Relaxed surfaces of TeBa4Al6O12 (I-43m)

Miller indices refer to the conventional cell with roughly a = 9.6 Å. A slab's termination, or an adsorbate's site, needn't be the most stable one. Unless it was free, the lattice is the bulk crystal's, which may come from another functional.

A (100) slab (18 Al, 12 Ba, 36 O and 3 Te atoms), relaxed in r2SCAN+rVV10 with the first 29 atoms held:
69
Lattice="9.5831 0 0 0 9.5831 0 0 0 30.1747" pbc="T T F"
Ba 2.026 2.026 12.322
Ba 7.557 7.557 12.322
Al 4.792 0 12.692
Al 0 4.792 12.692
Ba 6.818 2.765 13.061
Ba 2.765 6.818 13.061
O 6.275 0.146 13.604
O 9.437 3.308 13.604
O 0.146 6.275 13.604
O 3.308 9.437 13.604
O 1.483 1.483 14.941
O 8.1 8.1 14.941
Al 2.396 0 15.087
Al 7.187 0 15.087
Al 0 2.396 15.087
Te 4.792 4.792 15.087
Al 0 7.187 15.087
O 8.1 1.483 15.233
O 1.483 8.1 15.233
O 3.308 0.146 16.57
O 0.146 3.308 16.57
O 9.437 6.275 16.57
O 6.275 9.437 16.57
Ba 2.765 2.765 17.114
Ba 6.818 6.818 17.114
Al 4.792 0 17.483
Al 0 4.792 17.483
Ba 7.557 2.026 17.853
Ba 2.026 7.557 17.853
Ba 0.45 2.922 8.625
Ba 9.133 6.661 8.625
O 8.168 4.396 8.937
O 1.415 5.187 8.937
O 5.084 1.401 8.967
O 4.499 8.182 8.967
Al 4.792 0 9.888
Al 4.67 2.583 10.148
O 3.041 3.202 10.09
O 6.542 6.381 10.09
Al 4.913 7 10.148
Al 7.137 4.726 10.291
Al 2.446 4.857 10.291
Te 0 0 10.555
O 5.917 3.589 10.755
O 3.666 5.994 10.755
O 4.511 1.231 11.451
O 5.072 8.352 11.451
O 1.482 4.67 11.781
O 8.101 4.913 11.781
O 8.101 4.67 18.393
O 1.482 4.913 18.393
O 5.072 1.231 18.724
O 4.511 8.352 18.724
O 3.666 3.589 19.42
O 5.917 5.994 19.42
Te 0 0 19.619
Al 2.446 4.726 19.884
Al 7.137 4.857 19.884
Al 4.913 2.583 20.027
Al 4.67 7 20.027
O 6.542 3.202 20.085
O 3.041 6.381 20.085
Al 4.792 0 20.286
O 4.499 1.401 21.208
O 1.415 4.396 21.238
O 8.168 5.187 21.238
O 5.084 8.182 21.208
Ba 9.133 2.922 21.549
Ba 0.45 6.661 21.549

A (211) slab (18 Al, 12 Ba, 36 O and 3 Te atoms), relaxed in r2SCAN+rVV10 with the first 25 atoms held:
69
Lattice="8.2992 0 0 0 13.5526 0 0 0 27.5369" pbc="T T F"
O 3.736 4.333 11.812
O 3.736 9.219 11.812
Ba 1.596 2.866 12.66
Ba 1.596 10.687 12.66
O 7.161 2.236 13.023
O 4.395 6.776 12.984
O 7.161 11.316 13.023
Al 4.15 5.082 13.336
Al 4.15 8.47 13.336
Ba 7.129 6.776 13.711
O 5.617 4.54 14.115
O 5.617 9.012 14.115
Te 2.766 0 14.314
Ba 6.276 0 14.314
Al 6.916 3.388 14.314
Al 6.916 10.164 14.314
O 0.084 4.333 14.394
O 2.851 4.679 14.434
O 2.851 8.874 14.434
O 0.084 9.219 14.394
Al 1.383 5.082 15.292
Al 1.383 8.47 15.292
O 0.97 6.776 15.406
O 6.502 2.443 15.725
O 6.502 11.11 15.725
O 0.65 2.779 8.013
Ba 6.856 9.509 8.847
Ba 7.244 4.182 8.875
O 1.709 0.131 9.059
O 4.567 9.016 9.132
O 4.703 4.734 9.211
Al 1.342 1.894 9.278
Al 1.399 12.199 9.746
Ba 4.33 0.199 9.911
O 2.901 2.35 10.051
Ba 3.69 6.748 10.25
O 2.787 11.315 10.18
Al 4.225 3.511 10.328
Al 4.123 10.132 10.38
O 8.276 11.526 10.384
O 5.635 2.413 10.469
Te 0.14 7.135 10.523
O 5.549 11.176 10.479
O 0.183 2.027 10.635
Al 6.952 1.712 11.377
Al 6.846 11.88 11.392
O 6.482 0.016 11.526
Ba 4.482 9.495 16.53
Ba 4.361 4.027 16.555
O 7.078 0.04 16.95
O 1.689 4.496 16.903
O 1.687 9.027 16.953
Al 6.892 11.885 17.245
Al 6.914 1.781 17.279
Ba 1.456 0.22 17.537
Te 5.814 6.804 17.64
O 0.159 2.241 17.883
Al 1.436 10.406 17.861
O 0.133 11.428 17.916
Al 1.323 3.482 18.319
O 5.602 11.424 18.316
O 5.6 2.161 18.352
O 2.786 2.43 18.428
Ba 0.799 6.564 18.413
O 2.837 11.05 18.564
Al 4.179 12.01 18.938
Al 4.154 1.625 18.962
O 3.817 0.023 19.432
O 1.037 4.596 19.555

A (211) slab (30 Al, 20 Ba, 60 O and 5 Te atoms), relaxed in r2SCAN+rVV10 with the first 46 atoms held:
115
Lattice="8.2992 0 0 0 13.5526 0 0 0 35.3615" pbc="T T F"
O 5.617 4.54 14.115
O 5.617 9.012 14.115
Te 2.766 0 14.314
Ba 6.276 0 14.314
Al 6.916 3.388 14.314
Al 6.916 10.164 14.314
O 0.084 4.333 14.394
O 2.851 4.679 14.434
O 2.851 8.874 14.434
O 0.084 9.219 14.394
Al 1.383 5.082 15.292
Al 1.383 8.47 15.292
O 0.97 6.776 15.406
O 6.502 2.443 15.725
O 6.502 11.11 15.725
Ba 4.363 3.911 16.572
Ba 4.363 9.642 16.572
O 7.161 0 16.896
O 1.628 4.54 16.935
O 1.628 9.012 16.935
Al 6.916 1.694 17.248
Al 6.916 11.859 17.248
Ba 1.596 0 17.623
O 0.084 2.236 18.027
O 0.084 11.316 18.027
Al 1.383 3.388 18.227
Ba 0.743 6.776 18.227
Te 5.533 6.776 18.227
Al 1.383 10.164 18.227
O 5.617 2.097 18.346
O 2.851 2.443 18.307
O 2.851 11.11 18.307
O 5.617 11.455 18.346
Al 4.15 1.694 19.205
Al 4.15 11.859 19.205
O 3.736 0 19.318
O 0.97 4.333 19.637
O 0.97 9.219 19.637
Ba 7.129 2.866 20.484
Ba 7.129 10.687 20.484
O 4.395 2.236 20.848
O 1.628 6.776 20.809
O 4.395 11.316 20.848
Al 1.383 5.082 21.161
Al 1.383 8.47 21.161
Ba 4.363 6.776 21.536
O 0.661 2.796 8.012
Ba 7.271 4.186 8.914
Ba 6.878 9.496 8.876
O 1.685 0.149 9.113
O 4.718 4.752 9.229
O 4.585 8.993 9.175
Al 1.342 1.914 9.286
Al 1.393 12.194 9.757
Ba 4.303 0.19 10.006
O 2.903 2.374 10.049
O 2.786 11.303 10.136
Ba 3.694 6.755 10.231
Al 4.241 3.511 10.324
O 8.267 11.484 10.339
Al 4.131 10.157 10.378
O 5.55 11.206 10.443
O 5.642 2.417 10.482
O 0.181 2.105 10.639
Te 0.16 7.147 10.634
Al 6.966 1.725 11.39
Al 6.862 11.88 11.364
O 6.529 0.021 11.509
O 3.746 4.297 11.829
O 3.74 9.322 11.855
Ba 1.656 2.884 12.633
Ba 1.554 10.504 12.654
O 4.402 6.785 12.954
O 7.166 11.277 12.972
O 7.143 2.218 13.052
Al 4.146 5.088 13.32
Al 4.153 8.472 13.321
Ba 7.098 6.764 13.783
O 2.851 4.529 21.899
O 2.852 9.06 21.907
Al 4.141 3.392 22.141
Al 4.166 10.181 22.144
Ba 3.493 0.03 22.153
O 5.622 4.311 22.203
O 0.07 4.647 22.219
O 0.092 8.887 22.263
O 5.645 9.261 22.267
Te 8.264 13.436 22.409
Al 6.916 5.059 23.114
Al 6.931 8.429 23.106
O 6.548 6.757 23.188
O 3.674 2.43 23.526
O 3.749 11.156 23.544
Ba 1.707 9.554 24.32
Ba 1.564 4.003 24.376
O 7.226 4.503 24.727
O 4.289 0.061 24.826
O 7.228 8.998 24.773
Al 4.114 1.805 25.098
Al 4.115 11.898 25.078
Te 3.086 6.801 25.258
Ba 6.913 0.219 25.558
Al 6.965 10.415 25.621
O 5.643 2.301 25.709
O 5.637 11.4 25.758
O 2.823 11.423 26.142
O 2.794 2.199 26.161
Al 6.827 3.517 26.156
Ba 6.306 6.604 26.221
O 8.278 2.459 26.323
O 0.047 11.082 26.348
Al 1.395 12.034 26.724
Al 1.363 1.643 26.792
O 1.046 0.036 27.267
O 6.533 4.647 27.375
